Relaxed surfaces of LiPd3IrZn3 (Cmme)

Miller indices refer to the conventional cell with roughly a = 6.0 Å, b = 8.5 Å, c = 8.5 Å. A slab's termination, or an adsorbate's site, needn't be the most stable one. Unless it was free, the lattice is the bulk crystal's, which may come from another functional.

A (001) slab (2 Ir, 2 Li, 6 Pd and 6 Zn atoms), relaxed in RPBE with the first 8 atoms held:
16
Lattice="5.2924 0 0 -1.7181 5.0058 0 0 0 20.9015" pbc="T T F"
Li 2.648 0.002 5.864
Li 4.432 2.501 5.864
Pd 1.743 2.535 5.984
Pd -1.674 4.974 5.984
Zn 0.894 1.251 8.04
Zn 2.681 3.754 8.04
Pd 3.54 1.251 8.087
Ir 0.035 3.754 8.144
Zn -0.849 2.517 10.247
Zn 0.918 4.992 10.247
Pd -0.001 0 10.287
Pd 1.788 2.502 10.287
Ir 3.54 1.251 12.293
Pd 0.035 3.754 12.411
Zn 0.894 1.251 12.595
Zn 2.681 3.754 12.595

A (001) slab (2 Ir, 2 Li, 6 Pd and 6 Zn atoms), relaxed in RPBE with the first 8 atoms held:
16
Lattice="5.2924 0 0 -1.7181 5.0058 0 0 0 20.9015" pbc="T T F"
Zn 0.894 1.251 5.812
Zn 2.681 3.754 5.812
Pd 0.035 3.754 5.989
Ir 3.54 1.251 6.095
Pd 0 0 8.136
Zn 2.646 0 8.136
Zn -0.859 2.503 8.136
Pd 1.787 2.503 8.136
Zn 0.894 1.251 10.315
Ir 0.035 3.754 10.274
Zn 2.681 3.754 10.315
Pd 3.54 1.251 10.352
Pd 1.738 2.538 12.381
Pd -1.669 4.971 12.381
Li 2.649 0.004 12.561
Li 4.43 2.499 12.561

A (001) slab with C added as an adsorbate (1 C, 2 Ir, 2 Li, 6 Pd and 6 Zn atoms), relaxed in RPBE with the first 8 atoms held:
17
Lattice="5.2924 0 0 -1.7181 5.0058 0 0 0 20.9015" pbc="T T F"
Li 2.648 0.002 5.864
Li 4.432 2.501 5.864
Pd 1.743 2.535 5.984
Pd -1.674 4.974 5.984
Zn 0.894 1.251 8.04
Zn 2.681 3.754 8.04
Pd 3.54 1.251 8.087
Ir 0.035 3.754 8.144
Zn -0.83 2.538 10.195
Zn 0.895 4.953 10.236
Pd 5.248 0.003 10.357
Pd 1.811 2.458 10.357
Ir 3.522 1.22 12.373
Pd -0.065 3.603 12.578
Zn 0.812 1.167 12.669
Zn 2.637 3.647 12.667
C 2.689 0.054 13.468

A (001) slab with C added as an adsorbate (1 C, 2 Ir, 2 Li, 6 Pd and 6 Zn atoms), relaxed in RPBE with the first 8 atoms held:
17
Lattice="5.2924 0 0 -1.7181 5.0058 0 0 0 20.9015" pbc="T T F"
Li 2.648 0.002 5.864
Li 4.432 2.501 5.864
Pd 1.743 2.535 5.984
Pd -1.674 4.974 5.984
Zn 0.894 1.251 8.04
Zn 2.681 3.754 8.04
Pd 3.54 1.251 8.087
Ir 0.035 3.754 8.144
Zn 2.601 0.027 10.25
Pd 5.24 0.037 10.266
Pd 1.747 2.531 10.27
Zn 4.393 2.537 10.25
Ir 3.37 1.372 12.433
Pd -0.062 3.823 12.373
Zn 0.614 1.256 12.743
Zn 2.585 4.018 12.743
C 2.299 2.138 13.647

A (001) slab with C added as an adsorbate (1 C, 2 Ir, 2 Li, 6 Pd and 6 Zn atoms), relaxed in RPBE with the first 8 atoms held:
17
Lattice="5.2924 0 0 -1.7181 5.0058 0 0 0 20.9015" pbc="T T F"
Li 2.648 0.002 5.864
Li 4.432 2.501 5.864
Pd 1.743 2.535 5.984
Pd -1.674 4.974 5.984
Zn 0.894 1.251 8.04
Zn 2.681 3.754 8.04
Pd 3.54 1.251 8.087
Ir 0.035 3.754 8.144
Zn -0.852 2.517 10.25
Zn 0.918 4.994 10.25
Pd 5.26 0.023 10.272
Pd 1.817 2.482 10.28
Pd 0.027 3.76 12.377
Zn 0.879 1.254 12.578
Zn 2.673 3.767 12.578
Ir 3.526 1.261 12.673
C 3.507 1.275 14.408
